Relaxed structures: SrIn2N2

Films of SrIn2N2 with (11-20) faces were cut to different thicknesses. Each has the bulk's composition, and bare surfaces. Indices refer to the conventional cell of the ordered crystal (P63/mmc). The in-plane lattice was held at the bulk's, and all atoms relaxed.

SrIn2N2 (P63/mmc), relaxed in PBEsol:
{"group": "P6_3/mmc", "cell": {"a": 3.491, "c": 16.34}, "sites": [["In", "4f", "1/3", "2/3", 0.1651], ["N", "4f", "1/3", "2/3", 0.6012], ["Sr", "2a", 0, 0, 0]]}

SrIn2N2 (P63/mmc), relaxed in r2SCAN+D3(BJ)+SOC:
{"group": "P6_3/mmc", "cell": {"a": 3.493, "c": 16.415}, "sites": [["In", "4f", "1/3", "2/3", 0.1654], ["N", "4f", "1/3", "2/3", 0.6019], ["Sr", "2a", 0, 0, 0]]}

The (11-20) surface of SrIn2N2 (P63/mmc), 3.5 Å film, relaxed in r2SCAN:
20
Lattice="16.4843 0 0 0 6.0788 0 0 0 14.7456" pbc="T T F"
Sr 0 3.039 6.311
Sr 8.242 3.039 6.311
In 11.004 0.467 6.793
In 13.722 0.467 6.793
In 2.762 5.611 6.793
In 5.48 5.611 6.793
N 1.577 1.215 6.905
N 6.666 1.215 6.905
N 9.819 4.864 6.905
N 14.908 4.864 6.905
N 9.819 1.824 7.84
N 14.908 1.824 7.84
N 1.577 4.254 7.84
N 6.666 4.254 7.84
In 2.762 2.572 7.952
In 5.48 2.572 7.952
In 11.004 3.507 7.952
In 13.722 3.507 7.952
Sr 0 0 8.435
Sr 8.242 0 8.435

The (11-20) surface of SrIn2N2 (P63/mmc), 3.5 Å film, relaxed in PBEsol:
20
Lattice="16.3403 0 0 0 6.0469 0 0 0 14.7456" pbc="T T F"
Sr 0 3.023 6.322
Sr 8.17 3.023 6.322
In 10.907 0.486 6.81
In 13.603 0.486 6.81
In 2.737 5.561 6.81
In 5.433 5.561 6.81
N 1.545 1.192 6.885
N 6.625 1.192 6.885
N 9.715 4.855 6.885
N 14.796 4.855 6.885
N 9.715 1.831 7.861
N 14.796 1.831 7.861
In 2.737 2.538 7.936
In 5.433 2.538 7.936
In 10.907 3.509 7.936
In 13.603 3.509 7.936
N 1.545 4.216 7.861
N 6.625 4.216 7.861
Sr 0 0 8.424
Sr 8.17 0 8.424

The (11-20) surface of SrIn2N2 (P63/mmc), 3.5 Å film, relaxed in r2SCAN+D3(BJ)+SOC:
20
Lattice="16.4153 0 0 0 6.05 0 0 0 14.7456" pbc="T T F"
Sr 0 3.025 6.302
Sr 8.208 3.025 6.302
In 10.955 0.486 6.782
In 13.667 0.486 6.782
In 2.748 5.564 6.782
In 5.46 5.564 6.782
N 1.568 1.198 6.891
N 6.64 1.198 6.891
N 9.775 4.852 6.891
N 14.848 4.852 6.891
N 9.775 1.827 7.854
N 14.848 1.827 7.854
N 1.568 4.223 7.854
N 6.64 4.223 7.854
In 2.748 2.539 7.963
In 5.46 2.539 7.963
In 10.955 3.511 7.963
In 13.667 3.511 7.963
Sr 0 0 8.443
Sr 8.208 0 8.443

The (11-20) surface of SrIn2N2 (P63/mmc), 5.2 Å film, relaxed in r2SCAN:
30
Lattice="16.4843 0 0 0 6.0788 0 0 0 16.4913" pbc="T T F"
Sr 0 3.039 6.285
Sr 8.242 3.039 6.285
In 10.962 0.52 6.582
In 13.764 0.52 6.582
N 1.606 1.217 6.583
N 6.636 1.217 6.583
N 9.848 4.861 6.583
N 14.878 4.861 6.583
In 2.72 5.559 6.582
In 5.522 5.559 6.582
Sr 0 0 8.246
Sr 8.242 0 8.246
N 10.015 1.854 8.246
N 14.712 1.854 8.246
In 2.707 2.237 8.246
In 5.535 2.237 8.246
In 10.949 3.841 8.246
In 13.777 3.841 8.246
N 1.772 4.224 8.246
N 6.47 4.224 8.246
In 10.962 0.52 9.909
In 13.764 0.52 9.909
N 1.606 1.217 9.908
N 6.636 1.217 9.908
N 9.848 4.861 9.908
N 14.878 4.861 9.908
In 2.72 5.559 9.909
In 5.522 5.559 9.909
Sr 0 3.039 10.206
Sr 8.242 3.039 10.206

The (11-20) surface of SrIn2N2 (P63/mmc), 5.2 Å film, relaxed in PBEsol:
30
Lattice="16.3403 0 0 0 6.0469 0 0 0 16.4913" pbc="T T F"
Sr 0 3.023 6.32
Sr 8.17 3.023 6.32
In 10.867 0.532 6.596
In 13.643 0.532 6.596
N 1.581 1.202 6.579
N 6.59 1.202 6.579
N 9.751 4.845 6.579
N 14.76 4.845 6.579
In 2.697 5.515 6.596
In 5.473 5.515 6.596
Sr 0 0 8.246
Sr 8.17 0 8.246
N 9.9 1.868 8.246
N 14.61 1.868 8.246
In 2.68 2.204 8.246
In 5.49 2.204 8.246
In 10.85 3.842 8.246
In 13.661 3.842 8.246
N 1.73 4.179 8.246
N 6.44 4.179 8.246
In 10.867 0.532 9.895
In 13.643 0.532 9.895
N 1.581 1.202 9.912
N 6.59 1.202 9.912
N 9.751 4.845 9.912
N 14.76 4.845 9.912
In 2.697 5.515 9.895
In 5.473 5.515 9.895
Sr 0 3.023 10.172
Sr 8.17 3.023 10.172

The (11-20) surface of SrIn2N2 (P63/mmc), 5.2 Å film, relaxed in r2SCAN+D3(BJ)+SOC:
30
Lattice="16.4153 0 0 0 6.05 0 0 0 16.4913" pbc="T T F"
Sr 0 3.025 6.281
Sr 8.208 3.025 6.281
In 10.916 0.535 6.579
In 13.707 0.535 6.579
N 1.601 1.204 6.579
N 6.606 1.204 6.579
N 9.809 4.846 6.579
N 14.814 4.846 6.579
In 2.709 5.515 6.579
In 5.499 5.515 6.579
Sr 0 0 8.246
Sr 8.208 0 8.246
N 9.97 1.855 8.246
N 14.653 1.855 8.246
In 2.698 2.215 8.246
In 5.51 2.215 8.246
In 10.905 3.835 8.246
In 13.718 3.835 8.246
N 1.762 4.195 8.246
N 6.446 4.195 8.246
In 10.916 0.535 9.912
In 13.707 0.535 9.912
N 1.601 1.204 9.912
N 6.606 1.204 9.912
N 9.809 4.846 9.912
N 14.814 4.846 9.912
In 2.709 5.515 9.912
In 5.499 5.515 9.912
Sr 0 3.025 10.21
Sr 8.208 3.025 10.21

The (11-20) surface of SrIn2N2 (P63/mmc), 7.0 Å film, relaxed in r2SCAN:
40
Lattice="16.4843 0 0 0 6.0788 0 0 0 18.2369" pbc="T T F"
Sr 0 3.039 6.301
Sr 8.242 3.039 6.301
In 10.984 0.585 6.715
In 13.742 0.585 6.715
N 1.597 1.158 6.689
N 6.645 1.158 6.689
N 9.839 4.921 6.689
N 14.887 4.921 6.689
In 2.742 5.494 6.715
In 5.5 5.494 6.715
N 9.919 1.924 8.088
N 14.807 1.924 8.088
N 1.677 4.155 8.088
N 6.565 4.155 8.088
In 2.726 2.229 8.178
In 5.517 2.229 8.178
In 10.968 3.85 8.178
In 13.759 3.85 8.178
Sr 0 0 8.267
Sr 8.242 0 8.267
Sr 0 3.039 9.97
Sr 8.242 3.039 9.97
In 10.968 0.811 10.059
In 13.759 0.811 10.059
N 1.677 1.115 10.149
N 6.565 1.115 10.149
N 9.919 4.963 10.149
N 14.807 4.963 10.149
In 2.726 5.268 10.059
In 5.517 5.268 10.059
N 9.839 1.881 11.548
N 14.887 1.881 11.548
In 2.742 2.455 11.522
In 5.5 2.455 11.522
In 10.984 3.624 11.522
In 13.742 3.624 11.522
N 1.597 4.197 11.548
N 6.645 4.197 11.548
Sr 0 0 11.936
Sr 8.242 0 11.936

The (11-20) surface of SrIn2N2 (P63/mmc), 7.0 Å film, relaxed in PBEsol:
40
Lattice="16.3403 0 0 0 6.0469 0 0 0 18.2369" pbc="T T F"
Sr 0 3.023 6.333
Sr 8.17 3.023 6.333
In 10.891 0.589 6.737
In 13.62 0.589 6.737
N 1.576 1.15 6.688
N 6.595 1.15 6.688
N 9.746 4.897 6.688
N 14.765 4.897 6.688
In 2.721 5.458 6.737
In 5.449 5.458 6.737
N 9.813 1.927 8.098
N 14.698 1.927 8.098
N 1.643 4.12 8.098
N 6.528 4.12 8.098
In 2.697 2.201 8.193
In 5.473 2.201 8.193
In 10.867 3.845 8.193
In 13.643 3.845 8.193
Sr 0 0 8.266
Sr 8.17 0 8.266
In 10.867 0.822 10.044
In 13.643 0.822 10.044
Sr 0 3.023 9.971
Sr 8.17 3.023 9.971
In 2.697 5.225 10.044
In 5.473 5.225 10.044
N 1.643 1.097 10.139
N 6.528 1.097 10.139
N 9.813 4.95 10.139
N 14.698 4.95 10.139
N 9.746 1.873 11.548
N 14.765 1.873 11.548
In 2.721 2.434 11.5
In 5.449 2.434 11.5
In 10.891 3.612 11.5
In 13.62 3.612 11.5
N 1.576 4.174 11.548
N 6.595 4.174 11.548
Sr 0 0 11.904
Sr 8.17 0 11.904

The (11-20) surface of SrIn2N2 (P63/mmc), 7.0 Å film, relaxed in r2SCAN+D3(BJ)+SOC:
40
Lattice="16.4153 0 0 0 6.05 0 0 0 18.2369" pbc="T T F"
Sr 0 3.025 6.299
Sr 8.208 3.025 6.299
In 10.939 0.594 6.712
In 13.684 0.594 6.712
N 1.591 1.148 6.684
N 6.617 1.148 6.684
N 9.799 4.902 6.684
N 14.824 4.902 6.684
In 2.731 5.456 6.712
In 5.477 5.456 6.712
N 9.877 1.922 8.095
N 14.746 1.922 8.095
N 1.669 4.128 8.095
N 6.538 4.128 8.095
In 2.715 2.205 8.185
In 5.493 2.205 8.185
In 10.922 3.845 8.185
In 13.7 3.845 8.185
Sr 0 0 8.27
Sr 8.208 0 8.27
Sr 0 3.025 9.967
Sr 8.208 3.025 9.967
In 10.922 0.82 10.052
In 13.7 0.82 10.052
N 1.669 1.103 10.142
N 6.538 1.103 10.142
N 9.877 4.947 10.142
N 14.746 4.947 10.142
In 2.715 5.23 10.052
In 5.493 5.23 10.052
In 2.731 2.431 11.524
In 5.477 2.431 11.524
In 10.939 3.619 11.524
In 13.684 3.619 11.524
N 9.799 1.877 11.553
N 14.824 1.877 11.553
N 1.591 4.173 11.553
N 6.617 4.173 11.553
Sr 0 0 11.938
Sr 8.208 0 11.938
